Relaxed structures from a DFT study of F on O's site in HfSiO4 (I41/amd)

They can include metastable forms and reference structures, such as a clean host or a free molecule. Learned potentials proposed many of the starting structures, and made any amorphous part.

A periodic cell (FHf30O119Si30, charge +1), relaxed in HSE06:
180
Lattice="9.8859 3.2953 8.9375 3.2953 -9.8859 -8.9375 -3.2953 9.8859 -8.9375" pbc="T T T"
O -0.001 1.214 -15.977
Si 0 0.006 -14.894
O 1.216 -3.28 -14.479
O 1.213 0.01 -13.819
Hf 3.293 -0.001 -13.405
Si -0.01 3.303 -13.411
O 3.301 -2.08 -12.991
O 3.303 2.083 -12.988
O -0.003 2.094 -12.332
O -0.002 4.513 -12.332
Si 3.294 -3.293 -11.915
Hf 0.004 0.022 -11.916
Si 3.311 3.296 -11.913
O 2.088 0.007 -11.502
O 4.517 0 -11.5
O -2.087 6.593 -11.502
O 4.549 3.321 -10.856
O 2.079 -3.29 -10.84
O 4.508 -3.298 -10.839
O 2.102 3.294 -10.834
Si 3.287 -6.591 -10.431
Si 3.301 0.003 -10.426
Hf -0.001 3.304 -10.431
Hf 6.589 3.223 -10.315
O 6.592 -1.233 -10.015
O 0.005 1.226 -10.013
O 6.592 1.182 -9.988
O 0.002 5.38 -10.014
O 3.288 -7.806 -9.358
O 3.287 -5.379 -9.355
O 3.313 1.219 -9.353
O 3.297 5.372 -9.356
O 3.296 -1.209 -9.349
Hf 3.298 -3.294 -8.937
Si 0.003 0.018 -8.934
Si 6.594 -0.041 -8.92
Hf 3.279 3.296 -8.929
Si 0.001 6.591 -8.936
O 1.21 -3.289 -8.524
O 5.379 -3.303 -8.521
O 1.21 3.297 -8.521
O 5.383 3.277 -8.504
O 7.796 3.279 -8.504
O 5.37 -6.595 -7.863
O 1.217 0.01 -7.859
O 5.38 -0.022 -7.851
O 7.806 -0.023 -7.851
O -1.212 6.592 -7.861
O 1.214 6.588 -7.862
Hf 3.284 -6.589 -7.457
Hf 3.296 6.585 -7.454
Si 6.593 -3.304 -7.446
Hf 3.301 -0.004 -7.447
Si -0.006 3.296 -7.447
Si 6.589 3.283 -7.414
O 3.288 -4.509 -7.037
O 3.293 -2.084 -7.034
O 3.293 2.079 -7.034
O 9.888 2.086 -7.032
O 3.295 4.502 -7.037
O 6.595 -4.516 -6.368
O 6.595 -2.094 -6.366
O -0.008 2.084 -6.369
O 6.591 2.069 -6.355
O -0.006 4.507 -6.369
O 6.588 4.503 -6.36
O 0.005 8.674 -6.369
Hf 6.562 -6.597 -5.963
Si 3.291 -3.297 -5.959
Hf 0.023 -0.001 -5.96
Si 3.296 3.291 -5.957
Hf 0.005 6.592 -5.958
Hf 6.587 6.588 -5.967
Hf 6.59 -0.012 -5.945
O 4.509 6.586 -5.555
O 8.667 6.596 -5.554
O 4.5 -6.588 -5.546
O 2.085 -0.002 -5.542
O 4.509 -0.004 -5.539
O 8.675 0.013 -5.539
O 2.084 6.584 -5.547
O 2.08 -3.296 -4.881
O 4.505 -3.298 -4.884
O 8.682 -3.293 -4.864
O 2.082 3.292 -4.883
O 4.507 3.29 -4.88
O 8.673 3.303 -4.882
O 2.089 9.9 -4.877
Hf 6.579 -3.299 -4.47
Si 3.297 -0.003 -4.465
Si 9.889 0.047 -4.474
Hf 0.006 3.299 -4.472
Hf 6.591 3.294 -4.456
Si 3.299 6.58 -4.475
O 6.606 -5.38 -4.055
O -0.019 1.213 -4.056
O -0.008 5.379 -4.053
O 6.59 5.38 -4.056
O 6.585 7.805 -4.059
O 6.598 -1.217 -4.05
O 6.592 1.21 -4.046
F 9.884 -5.379 -3.561
O 3.292 -1.214 -3.389
O 9.887 -1.166 -3.386
O 3.289 1.209 -3.389
O 9.888 1.24 -3.386
O 3.298 5.372 -3.395
O 3.299 7.796 -3.4
Hf 3.293 -3.294 -2.977
Hf 9.884 -3.152 -2.984
Si 6.592 -0.003 -2.973
Hf 3.292 3.289 -2.98
Si 6.589 6.593 -2.981
Hf 3.296 9.848 -2.977
O 5.384 -3.299 -2.57
O 7.814 -3.297 -2.566
O 11.953 -3.293 -2.568
O 1.202 3.293 -2.571
O 5.376 3.294 -2.565
O 7.805 3.302 -2.565
O 5.371 9.887 -2.561
O 1.189 -0.001 -1.895
O 5.378 -0.005 -1.899
O 7.807 -0.001 -1.898
O 5.378 6.591 -1.902
O 7.802 6.596 -1.904
Si 6.594 -3.299 -1.492
Hf 3.292 -0.004 -1.491
Hf 9.887 0.039 -1.467
Si 6.59 3.297 -1.495
Hf 3.296 6.57 -1.489
Si 6.587 9.889 -1.488
O 9.884 -4.523 -1.155
O 3.294 -2.083 -1.075
O 9.883 -2.081 -1.082
O 3.287 2.076 -1.077
O 9.888 2.1 -1.07
O 3.289 4.498 -1.078
O 6.595 -2.087 -0.416
O 6.592 2.085 -0.417
O 6.589 4.508 -0.415
O 6.591 8.678 -0.41
O 6.576 11.106 -0.414
Si 9.882 -3.329 -0.033
Hf 0.014 0.004 0.008
Hf 6.588 -0.006 -0.002
Si 3.288 3.287 -0.001
Hf 6.59 6.597 -0.004
O 2.083 -0.003 0.415
O 4.508 0 0.414
O 8.674 0.011 0.415
O 4.51 6.581 0.416
O 8.67 6.592 0.413
O 8.673 -3.329 1.048
O 11.091 -3.328 1.048
O 4.502 3.293 1.073
O 8.675 3.305 1.077
Hf 6.588 3.294 1.45
Si 3.297 -0.001 1.491
Si 9.886 0.001 1.493
Hf 6.594 9.888 1.49
O 6.595 -1.215 1.902
O 6.589 1.216 1.903
O 6.59 5.366 1.916
O 6.591 7.801 1.907
O 9.88 -1.218 2.559
O 3.291 1.212 2.566
O 9.89 1.212 2.57
Si 6.592 -0.003 2.975
Si 6.589 6.588 2.979
O 5.364 3.263 3.388
O 7.813 3.262 3.389
O 7.799 0.015 4.06
O 7.791 6.594 4.073
Si 6.588 3.157 4.393
Hf 9.889 -0.001 4.471
O 9.875 2.084 4.889
O 6.589 2.112 5.592
Si 9.866 3.298 5.962
O 8.629 3.322 7.019

A periodic cell (FHf30O119Si30, charge -1), relaxed in HSE06:
180
Lattice="9.8859 3.2953 8.9375 3.2953 -9.8859 -8.9375 -3.2953 9.8859 -8.9375" pbc="T T T"
O 0.003 1.21 -15.978
Si 0.007 -0.002 -14.902
O 1.209 -3.304 -14.484
O 1.214 0.005 -13.823
Hf 3.323 -0.026 -13.398
Si 0.016 3.298 -13.414
O 3.258 -2.103 -12.985
O 3.337 2.072 -12.99
O 0.008 2.088 -12.338
O 0.01 4.51 -12.335
Si 3.286 -3.311 -11.91
Hf 0.011 0.008 -11.935
Si 3.317 3.293 -11.923
O 2.087 0.002 -11.499
O 4.513 -0.006 -11.468
O -2.081 6.583 -11.492
O 2.094 3.295 -10.853
O 2.078 -3.307 -10.831
O 4.501 -3.301 -10.835
O 4.514 3.326 -10.832
Si 3.295 -6.591 -10.425
Si 3.29 0.009 -10.413
Hf 0.014 3.3 -10.434
Hf 6.588 3.289 -10.431
O 6.588 -1.222 -9.991
O 0.021 1.222 -10.031
O 6.591 1.21 -9.974
O 0.013 5.377 -10.011
O 3.298 -7.802 -9.351
O 3.3 -5.378 -9.349
O 3.286 -1.208 -9.34
O 3.289 1.223 -9.341
O 3.291 5.389 -9.345
Si 0.012 0.01 -8.957
Hf 3.294 -3.292 -8.932
Si 6.588 -0.006 -8.917
Hf 3.297 3.328 -8.931
Si 0.003 6.59 -8.934
O 1.222 -3.278 -8.518
O 5.38 -3.302 -8.519
O 1.212 3.3 -8.528
O 5.375 3.294 -8.518
O 7.806 3.292 -8.519
O 5.378 -6.605 -7.87
O 1.209 -0.006 -7.868
O -1.214 6.573 -7.863
O 1.211 6.609 -7.852
O 5.374 -0.011 -7.845
O 7.803 -0.016 -7.845
Si 0 3.297 -7.451
Si 6.59 3.295 -7.451
Hf 3.303 -6.592 -7.445
Si 6.594 -3.301 -7.446
Hf 3.284 0.011 -7.441
Hf 3.295 6.712 -7.409
O 3.3 -4.507 -7.033
O 3.3 -2.081 -7.03
O 3.285 2.102 -7.036
O 9.89 2.077 -7.034
O 3.29 4.546 -7.032
O 6.6 -4.514 -6.374
O 6.595 -2.089 -6.368
O -0.007 2.082 -6.379
O 6.59 2.081 -6.376
O -0.003 4.506 -6.371
O 6.59 4.51 -6.377
O -0.048 8.655 -6.386
Hf 6.633 -6.602 -5.971
Si 3.295 -3.294 -5.955
Hf 6.584 -0.004 -5.951
Si 3.287 3.325 -5.971
Hf 0 6.591 -5.954
Hf 6.596 6.598 -5.953
O 4.524 -6.597 -5.548
O 2.067 -0.011 -5.549
O 4.497 0.004 -5.542
O 8.67 0.004 -5.537
O 2.079 6.611 -5.528
O 4.511 6.612 -5.527
O 8.686 6.587 -5.549
O 2.086 -3.294 -4.88
O 4.512 -3.297 -4.883
O 8.675 -3.31 -4.865
O 2.076 3.301 -4.889
O 4.502 3.299 -4.898
O 8.674 3.296 -4.899
O 2.035 9.654 -4.84
O 4.556 9.657 -4.84
Hf 6.593 -3.303 -4.464
Si 3.278 -0.004 -4.474
Si 9.885 0.007 -4.468
Hf -0.007 3.283 -4.472
Hf 6.588 3.299 -4.489
Si 3.295 6.597 -4.458
O 6.601 -5.381 -4.061
O 6.588 -1.211 -4.063
O -0.012 1.205 -4.066
O 6.586 1.216 -4.059
O 6.593 5.377 -4.06
O 6.631 7.79 -4.051
O -0.003 5.364 -4.049
O 3.286 -1.216 -3.398
O 9.889 -1.203 -3.39
O 3.28 1.211 -3.404
O 9.89 1.221 -3.399
O 3.291 5.363 -3.405
F 9.885 -5.296 -3.299
O 3.294 7.759 -3.329
Hf 3.291 -3.295 -2.982
Hf 9.882 -3.261 -2.953
Si 6.586 0.001 -2.982
Hf 3.288 3.291 -3
Si 6.603 6.583 -2.976
Hf 3.295 9.831 -2.951
O 5.378 -3.287 -2.562
O 7.8 -3.278 -2.554
O 11.963 -3.295 -2.557
O 1.205 3.286 -2.572
O 5.373 3.324 -2.602
O 7.81 3.328 -2.603
O 5.376 9.874 -2.53
O 1.199 -0.011 -1.917
O 5.363 -0.007 -1.924
O 7.808 -0.005 -1.924
O 5.387 6.591 -1.903
O 7.815 6.59 -1.902
Si 6.585 -3.29 -1.477
Hf 3.288 -0.005 -1.496
Hf 9.879 0.012 -1.484
Si 6.592 3.321 -1.538
Hf 3.296 6.575 -1.485
Si 6.598 9.885 -1.476
O 9.875 -4.5 -1.053
O 3.282 -2.089 -1.078
O 9.895 -2.077 -1.07
O 3.287 2.079 -1.096
O 9.89 2.092 -1.093
O 3.274 4.501 -1.095
O 6.591 2.101 -0.501
O 6.591 4.531 -0.455
O 6.586 -2.077 -0.399
O 6.599 8.673 -0.398
O 6.594 11.098 -0.405
Si 9.883 -3.288 0.014
Hf 6.585 0.005 0.007
Si 3.281 3.289 -0.021
Hf 6.595 6.6 0.005
O 2.069 0.009 0.41
O 4.478 -0.025 0.382
O 8.697 -0.017 0.386
O 4.509 6.586 0.412
O 8.676 6.595 0.41
O 4.504 3.316 1.03
O 8.674 3.324 1.031
O 8.674 -3.266 1.092
O 11.104 -3.297 1.08
Hf 6.589 3.318 1.406
Si 3.289 -0.016 1.482
Si 9.886 -0.009 1.486
Hf 6.592 9.88 1.5
O 6.587 1.22 1.686
O 6.589 -1.103 1.941
O 6.591 5.385 1.883
O 6.587 7.796 1.925
O 9.929 -1.225 2.555
O 3.329 1.195 2.56
O 9.848 1.2 2.563
Hf 9.842 3.287 2.964
Si 6.588 6.566 2.991
Si 6.59 0.244 3.079
O 5.38 3.228 3.334
O 7.8 3.228 3.334
Si 6.59 2.339 4.048
O 7.798 6.576 4.07
Hf 9.861 -0.024 4.476
O 9.844 2.069 4.885
O 6.59 2.108 5.667
Si 9.863 3.291 5.949
O 8.666 3.322 7.04
Hf 9.883 3.297 8.932

A periodic cell (FHf30O119Si30, charge +1), relaxed in DD-r2SCAN (26.9% exact exchange):
180
Lattice="9.8282 3.2761 8.9057 3.2761 -9.8282 -8.9057 -3.2761 9.8282 -8.9057" pbc="T T T"
O -0.001 1.208 -15.916
Si 0 0.005 -14.841
O 1.21 -3.261 -14.424
O 1.208 0.01 -13.774
Hf 3.274 0 -13.357
Si -0.01 3.284 -13.363
O 3.281 -2.067 -12.94
O 3.284 2.069 -12.938
O -0.003 2.08 -12.292
O -0.002 4.488 -12.292
Si 3.275 -3.274 -11.872
Hf 0.003 0.021 -11.873
Si 3.291 3.277 -11.871
O 2.074 0.007 -11.457
O 4.492 0.001 -11.455
O -2.074 6.555 -11.457
O 2.065 -3.272 -10.806
O 4.483 -3.278 -10.805
O 2.088 3.274 -10.799
O 4.524 3.304 -10.824
Si 3.268 -6.553 -10.394
Si 3.281 0.003 -10.389
Hf 0 3.284 -10.394
Hf 6.551 3.207 -10.282
O 6.553 -1.227 -9.976
O 0.004 1.22 -9.973
O 0.002 5.347 -9.974
O 6.554 1.177 -9.95
O 3.269 -7.762 -9.328
O 3.267 -5.346 -9.326
O 3.276 -1.204 -9.32
O 3.294 1.214 -9.324
O 3.277 5.339 -9.326
Hf 3.278 -3.275 -8.906
Si 0.003 0.017 -8.902
Si 6.555 -0.04 -8.889
Hf 3.26 3.277 -8.897
Si 0 6.553 -8.905
O 1.204 -3.27 -8.49
O 5.346 -3.284 -8.487
O 1.204 3.278 -8.487
O 5.35 3.26 -8.471
O 7.752 3.261 -8.471
O 5.337 -6.557 -7.839
O 1.211 0.011 -7.835
O 5.347 -0.022 -7.828
O 7.762 -0.022 -7.827
O -1.207 6.554 -7.837
O 1.209 6.55 -7.838
Hf 3.265 -6.55 -7.43
Si 6.554 -3.285 -7.42
Hf 3.282 -0.003 -7.42
Si -0.006 3.277 -7.421
Si 6.551 3.265 -7.389
Hf 3.276 6.547 -7.427
O 3.268 -4.484 -7.008
O 3.273 -2.07 -7.005
O 3.275 2.066 -7.005
O 9.83 2.072 -7.003
O 3.276 4.477 -7.008
O 6.556 -4.491 -6.35
O -0.008 2.07 -6.351
O -0.008 4.483 -6.35
O 0.006 8.622 -6.35
O 6.558 -2.08 -6.347
O 6.552 2.055 -6.338
O 6.55 4.478 -6.342
Hf 6.524 -6.558 -5.941
Si 3.271 -3.278 -5.938
Hf 0.023 -0.001 -5.939
Hf 6.552 -0.011 -5.924
Si 3.277 3.272 -5.936
Hf 6.549 6.55 -5.946
Hf 0.004 6.554 -5.937
O 4.475 -6.549 -5.523
O 2.071 -0.002 -5.518
O 4.485 -0.004 -5.516
O 8.623 0.013 -5.516
O 2.07 6.546 -5.523
O 4.484 6.548 -5.532
O 8.614 6.557 -5.53
O 2.066 -3.276 -4.868
O 4.48 -3.278 -4.871
O 8.63 -3.279 -4.85
O 2.068 3.273 -4.87
O 4.483 3.271 -4.867
O 8.621 3.283 -4.869
O 2.075 9.844 -4.864
Hf 6.541 -3.279 -4.455
Si 9.831 0.045 -4.458
Hf 0.006 3.28 -4.456
Si 3.279 6.542 -4.459
Si 3.278 -0.003 -4.449
Hf 6.552 3.275 -4.441
O 6.565 -5.347 -4.037
O 6.56 -1.211 -4.031
O -0.017 1.208 -4.038
O 6.553 1.204 -4.028
O -0.009 5.346 -4.035
O 6.551 5.347 -4.038
O 6.546 7.761 -4.04
F 9.826 -5.344 -3.542
O 3.272 -1.209 -3.381
O 9.83 -1.164 -3.379
O 3.27 1.204 -3.381
O 9.83 1.233 -3.377
O 3.279 5.339 -3.387
O 3.279 7.752 -3.392
Hf 3.274 -3.275 -2.966
Hf 9.826 -3.14 -2.974
Si 6.554 -0.003 -2.963
Hf 3.273 3.27 -2.969
Si 6.551 6.555 -2.971
Hf 3.277 9.792 -2.966
O 5.351 -3.279 -2.557
O 7.77 -3.28 -2.553
O 11.882 -3.277 -2.555
O 1.197 3.274 -2.558
O 5.342 3.275 -2.552
O 7.761 3.282 -2.552
O 5.338 9.83 -2.548
O 1.184 -0.002 -1.892
O 5.345 -0.005 -1.897
O 7.763 -0.002 -1.896
O 5.345 6.553 -1.9
O 7.758 6.558 -1.901
Si 6.555 -3.28 -1.487
Hf 3.272 -0.003 -1.486
Hf 9.829 0.037 -1.463
Si 6.552 3.278 -1.49
Hf 3.276 6.533 -1.484
Si 6.548 9.832 -1.483
O 9.826 -4.497 -1.147
O 3.275 -2.069 -1.067
O 9.825 -2.068 -1.076
O 3.268 2.063 -1.069
O 9.83 2.085 -1.062
O 3.27 4.474 -1.07
O 6.556 -2.073 -0.419
O 6.553 2.071 -0.42
O 6.55 4.483 -0.418
O 6.552 8.626 -0.413
O 6.536 11.043 -0.417
Si 9.824 -3.309 -0.032
Hf 0.013 0.005 0.008
Hf 6.549 -0.005 -0.002
Si 3.269 3.268 -0.001
Hf 6.552 6.559 -0.005
O 2.069 -0.003 0.417
O 4.483 0.001 0.416
O 8.621 0.01 0.417
O 4.485 6.543 0.418
O 8.618 6.553 0.415
O 8.621 -3.309 1.04
O 11.028 -3.309 1.041
O 4.477 3.273 1.066
O 8.623 3.285 1.07
Hf 6.549 3.276 1.445
Si 3.278 -0.001 1.485
Si 9.827 0.001 1.487
Hf 6.555 9.83 1.485
O 6.556 -1.209 1.9
O 6.551 1.212 1.902
O 6.551 5.333 1.911
O 6.552 7.757 1.906
O 9.822 -1.212 2.545
O 3.273 1.207 2.553
O 9.832 1.207 2.556
Si 6.553 -0.002 2.965
Si 6.55 6.548 2.968
O 7.769 3.25 3.384
O 5.331 3.25 3.383
O 7.755 0.016 4.042
O 7.746 6.55 4.055
Si 6.55 3.145 4.381
Hf 9.831 -0.001 4.455
O 9.817 2.07 4.875
O 6.55 2.101 5.569
Si 9.81 3.279 5.94
O 8.577 3.306 6.987

A periodic cell (FHf30O119Si30, charge -1), relaxed in DD-r2SCAN (26.9% exact exchange):
180
Lattice="9.8282 3.2761 8.9057 3.2761 -9.8282 -8.9057 -3.2761 9.8282 -8.9057" pbc="T T T"
O 0.003 1.202 -15.915
Si 0.007 -0.005 -14.847
O 1.203 -3.288 -14.426
O 1.209 0.002 -13.775
Si 0.015 3.275 -13.364
Hf 3.302 -0.03 -13.349
O 3.238 -2.093 -12.932
O 3.318 2.054 -12.937
O 0.007 2.071 -12.295
O 0.01 4.482 -12.293
Si 3.266 -3.295 -11.865
Hf 0.011 0.005 -11.89
Si 3.298 3.271 -11.879
O 2.073 -0.001 -11.452
O 4.488 -0.009 -11.422
O -2.067 6.541 -11.446
O 2.063 -3.292 -10.794
O 4.476 -3.285 -10.798
O 2.079 3.271 -10.817
O 4.488 3.305 -10.795
Si 3.275 -6.556 -10.386
Si 3.271 0.006 -10.374
Hf 0.013 3.277 -10.395
Hf 6.549 3.266 -10.392
O 0.021 1.212 -9.988
O 0.013 5.341 -9.969
O 6.55 -1.22 -9.95
O 6.553 1.201 -9.932
O 3.28 -7.761 -9.319
O 3.28 -5.348 -9.318
O 3.267 -1.205 -9.309
O 3.27 1.215 -9.31
O 3.27 5.353 -9.315
Hf 3.275 -3.275 -8.898
Si 0.011 0.006 -8.923
Si 6.55 -0.009 -8.884
Hf 3.278 3.306 -8.898
Si 0.003 6.548 -8.9
O 1.216 -3.261 -8.481
O 5.346 -3.286 -8.482
O 1.206 3.278 -8.491
O 5.342 3.272 -8.481
O 7.762 3.27 -8.482
O 5.345 -6.569 -7.843
O 1.204 -0.009 -7.841
O 5.34 -0.014 -7.819
O 7.759 -0.019 -7.819
O -1.209 6.53 -7.837
O 1.206 6.567 -7.826
Hf 3.283 -6.557 -7.417
Si 6.555 -3.284 -7.417
Hf 3.265 0.009 -7.412
Si 0 3.275 -7.422
Si 6.552 3.272 -7.422
Hf 3.275 6.669 -7.38
O 3.28 -4.485 -7.001
O 3.281 -2.069 -6.999
O 3.265 2.086 -7.005
O 9.832 2.06 -7.003
O 3.27 4.519 -7
O 6.56 -4.492 -6.353
O -0.006 2.065 -6.358
O 6.551 2.063 -6.356
O -0.003 4.478 -6.35
O 6.552 4.482 -6.356
O -0.049 8.599 -6.365
O 6.557 -2.079 -6.348
Hf 6.593 -6.565 -5.947
Si 3.275 -3.278 -5.932
Hf 6.545 -0.008 -5.928
Si 3.268 3.304 -5.948
Hf 0 6.549 -5.931
Hf 6.557 6.555 -5.93
O 4.499 -6.563 -5.522
O 2.053 -0.015 -5.523
O 4.472 0.001 -5.517
O 8.617 0.001 -5.511
O 8.634 6.545 -5.523
O 2.064 6.569 -5.501
O 4.487 6.57 -5.501
O 2.071 -3.277 -4.865
O 4.487 -3.281 -4.868
O 2.062 3.279 -4.874
O 4.478 3.276 -4.883
O 8.622 3.273 -4.883
O 8.623 -3.296 -4.849
O 2.022 9.591 -4.825
O 4.529 9.592 -4.825
Si 3.258 -0.007 -4.456
Si 9.828 0.003 -4.45
Hf -0.006 3.261 -4.453
Hf 6.55 3.276 -4.47
Hf 6.554 -3.287 -4.446
Si 3.276 6.556 -4.44
O 6.559 -5.351 -4.041
O 6.549 -1.209 -4.042
O -0.009 1.196 -4.046
O 6.547 1.207 -4.038
O -0.003 5.327 -4.028
O 6.554 5.34 -4.04
O 6.594 7.742 -4.03
O 3.267 -1.214 -3.388
O 9.832 -1.202 -3.381
O 3.26 1.202 -3.394
O 9.833 1.211 -3.389
O 3.272 5.327 -3.395
F 9.827 -5.272 -3.29
O 3.274 7.71 -3.317
Hf 3.272 -3.279 -2.969
Si 6.547 -0.002 -2.97
Hf 3.269 3.268 -2.986
Si 6.564 6.541 -2.963
Hf 9.825 -3.247 -2.943
Hf 3.276 9.77 -2.94
O 1.199 3.264 -2.556
O 5.339 3.301 -2.587
O 7.766 3.306 -2.587
O 5.345 -3.271 -2.547
O 7.756 -3.264 -2.539
O 11.892 -3.281 -2.542
O 5.342 9.813 -2.516
O 1.194 -0.015 -1.912
O 5.33 -0.011 -1.919
O 7.764 -0.009 -1.919
O 5.353 6.549 -1.898
O 7.771 6.547 -1.897
Si 6.546 -3.273 -1.47
Hf 3.269 -0.008 -1.488
Hf 9.821 0.008 -1.477
Si 6.553 3.298 -1.53
Hf 3.276 6.533 -1.478
Si 6.559 9.824 -1.469
O 3.262 -2.078 -1.068
O 9.837 -2.068 -1.061
O 3.268 2.062 -1.086
O 9.832 2.075 -1.083
O 3.255 4.473 -1.084
O 9.817 -4.479 -1.047
O 6.552 2.082 -0.501
O 6.552 4.502 -0.455
O 6.548 -2.067 -0.399
O 6.559 8.618 -0.398
O 6.555 11.032 -0.405
Si 9.825 -3.273 0.015
Hf 6.546 0.003 0.01
Si 3.262 3.267 -0.018
Hf 6.557 6.558 0.007
O 2.055 0.007 0.415
O 4.454 -0.029 0.387
O 8.644 -0.022 0.39
O 4.484 6.544 0.417
O 8.623 6.553 0.415
O 4.48 3.293 1.026
O 8.622 3.301 1.027
O 8.621 -3.252 1.085
O 11.04 -3.284 1.072
Hf 6.551 3.297 1.404
Si 3.271 -0.018 1.479
Si 9.827 -0.013 1.483
Hf 6.554 9.818 1.497
O 6.548 1.212 1.685
O 6.551 -1.101 1.941
O 6.552 5.349 1.88
O 6.548 7.749 1.925
O 9.873 -1.223 2.543
O 3.312 1.187 2.55
O 9.787 1.192 2.553
Hf 9.786 3.266 2.957
Si 6.55 6.523 2.982
Si 6.551 0.242 3.071
O 5.348 3.213 3.331
O 7.755 3.213 3.331
Si 6.551 2.331 4.041
O 7.754 6.532 4.054
Hf 9.804 -0.028 4.462
O 9.785 2.051 4.874
O 6.551 2.093 5.649
Si 9.805 3.268 5.93
O 8.614 3.302 7.014
Hf 9.825 3.274 8.902

A periodic cell (FHf30O119Si30, charge +1), relaxed in r2SCAN:
180
Lattice="9.8719 3.2906 8.956 3.2906 -9.8719 -8.956 -3.2906 9.8719 -8.956" pbc="T T T"
O -0.001 1.216 -16.008
Si 0 0.005 -14.925
O 1.218 -3.276 -14.507
O 1.215 0.01 -13.85
Hf 3.288 0 -13.433
Si -0.01 3.298 -13.438
O 3.296 -2.074 -13.015
O 3.297 2.076 -13.013
O -0.003 2.087 -12.36
O -0.002 4.51 -12.36
Si 3.29 -3.289 -11.94
Hf 0.003 0.021 -11.94
Si 3.305 3.292 -11.938
O 2.081 0.006 -11.524
O 4.514 0.001 -11.522
O -2.081 6.584 -11.524
O 2.072 -3.286 -10.865
O 4.505 -3.293 -10.864
O 2.094 3.289 -10.858
O 4.545 3.318 -10.883
Si 3.282 -6.582 -10.453
Hf -0.001 3.299 -10.453
Si 3.296 0.003 -10.448
Hf 6.58 3.222 -10.341
O 6.582 -1.234 -10.035
O 0.004 1.227 -10.032
O 6.583 1.185 -10.007
O 0.002 5.368 -10.033
O 3.284 -7.799 -9.379
O 3.282 -5.368 -9.377
O 3.291 -1.211 -9.371
O 3.308 1.221 -9.375
O 3.292 5.361 -9.377
Hf 3.293 -3.289 -8.956
Si 0.003 0.017 -8.952
Si 0.001 6.582 -8.955
Si 6.584 -0.04 -8.939
Hf 3.275 3.292 -8.948
O 1.212 -3.285 -8.54
O 5.368 -3.298 -8.537
O 1.211 3.293 -8.536
O 5.371 3.274 -8.522
O 7.789 3.276 -8.522
O 5.359 -6.586 -7.881
O 1.218 0.011 -7.877
O 5.369 -0.022 -7.87
O 7.799 -0.022 -7.87
O -1.215 6.583 -7.879
O 1.216 6.579 -7.88
Hf 3.279 -6.579 -7.473
Si 6.583 -3.299 -7.462
Hf 3.296 -0.003 -7.462
Si -0.007 3.292 -7.462
Hf 3.291 6.576 -7.469
Si 6.58 3.279 -7.432
O 3.283 -4.506 -7.05
O 3.288 -2.077 -7.047
O 3.289 2.073 -7.046
O 9.874 2.079 -7.045
O 3.291 4.499 -7.05
O 6.586 -4.513 -6.384
O 6.587 -2.087 -6.381
O -0.008 2.077 -6.385
O 6.581 2.063 -6.372
O -0.007 4.505 -6.384
O 6.579 4.5 -6.377
O 0.006 8.658 -6.384
Hf 6.553 -6.587 -5.975
Si 3.286 -3.292 -5.972
Hf 0.023 -0.001 -5.972
Hf 6.581 -0.011 -5.958
Si 3.292 3.287 -5.969
Hf 0.005 6.583 -5.97
Hf 6.578 6.579 -5.98
O 4.497 -6.578 -5.556
O 2.079 -0.002 -5.552
O 2.077 6.575 -5.556
O 4.506 6.577 -5.565
O 8.65 6.586 -5.564
O 4.507 -0.004 -5.549
O 8.659 0.012 -5.549
O 2.073 -3.291 -4.894
O 4.502 -3.293 -4.896
O 8.666 -3.293 -4.876
O 2.075 3.288 -4.896
O 4.505 3.286 -4.893
O 8.657 3.298 -4.894
O 2.082 9.886 -4.89
Hf 6.57 -3.294 -4.48
Si 3.293 -0.003 -4.474
Si 9.875 0.046 -4.483
Hf 0.007 3.294 -4.481
Hf 6.581 3.29 -4.467
Si 3.294 6.571 -4.484
O 6.593 -5.368 -4.062
O 6.589 -1.219 -4.056
O -0.016 1.215 -4.063
O 6.582 1.212 -4.053
O -0.008 5.367 -4.059
O 6.58 5.369 -4.063
O 6.575 7.798 -4.065
F 9.87 -5.367 -3.557
O 3.287 -1.216 -3.398
O 9.873 -1.17 -3.396
O 3.284 1.211 -3.399
O 9.874 1.241 -3.394
O 3.293 5.361 -3.404
O 3.294 7.789 -3.409
Hf 3.288 -3.289 -2.983
Hf 9.87 -3.153 -2.991
Si 6.583 -0.002 -2.98
Hf 3.287 3.285 -2.986
Si 6.58 6.584 -2.988
Hf 3.291 9.835 -2.983
O 5.372 -3.293 -2.573
O 7.806 -3.294 -2.57
O 11.933 -3.291 -2.572
O 1.204 3.289 -2.575
O 5.364 3.29 -2.568
O 7.798 3.297 -2.568
O 5.359 9.873 -2.565
O 1.192 -0.002 -1.901
O 5.367 -0.005 -1.905
O 7.8 -0.001 -1.905
O 5.367 6.582 -1.908
O 7.795 6.587 -1.91
Si 6.584 -3.294 -1.495
Hf 3.287 -0.003 -1.494
Hf 9.873 0.037 -1.471
Si 6.581 3.292 -1.498
Hf 3.291 6.562 -1.492
Si 6.578 9.876 -1.491
O 9.87 -4.519 -1.154
O 3.29 -2.076 -1.075
O 9.869 -2.075 -1.084
O 3.283 2.07 -1.077
O 9.874 2.093 -1.07
O 3.284 4.496 -1.078
O 6.585 -2.08 -0.419
O 6.582 2.078 -0.42
O 6.58 4.505 -0.418
O 6.581 8.662 -0.413
O 6.566 11.094 -0.418
Si 9.868 -3.323 -0.033
Hf 0.013 0.004 0.008
Hf 6.578 -0.005 -0.002
Si 3.284 3.283 -0.001
Hf 6.581 6.588 -0.004
O 2.076 -0.003 0.418
O 4.505 0 0.416
O 8.657 0.01 0.418
O 4.507 6.572 0.418
O 8.654 6.583 0.415
O 8.657 -3.323 1.049
O 11.079 -3.322 1.049
O 4.499 3.288 1.074
O 8.659 3.3 1.077
Si 3.293 -0.001 1.494
Si 9.871 0.001 1.495
Hf 6.578 3.291 1.454
Hf 6.584 9.874 1.494
O 6.585 -1.216 1.908
O 6.58 1.219 1.91
O 6.58 5.355 1.92
O 6.582 7.794 1.914
O 9.866 -1.22 2.562
O 3.287 1.214 2.569
O 9.875 1.215 2.572
Si 6.582 -0.002 2.981
Si 6.58 6.578 2.984
O 5.352 3.265 3.4
O 7.806 3.264 3.401
O 7.791 0.015 4.066
O 7.783 6.58 4.08
Si 6.579 3.156 4.405
Hf 9.875 -0.001 4.48
O 9.862 2.077 4.9
O 6.579 2.106 5.602
Si 9.854 3.293 5.974
O 8.613 3.32 7.029
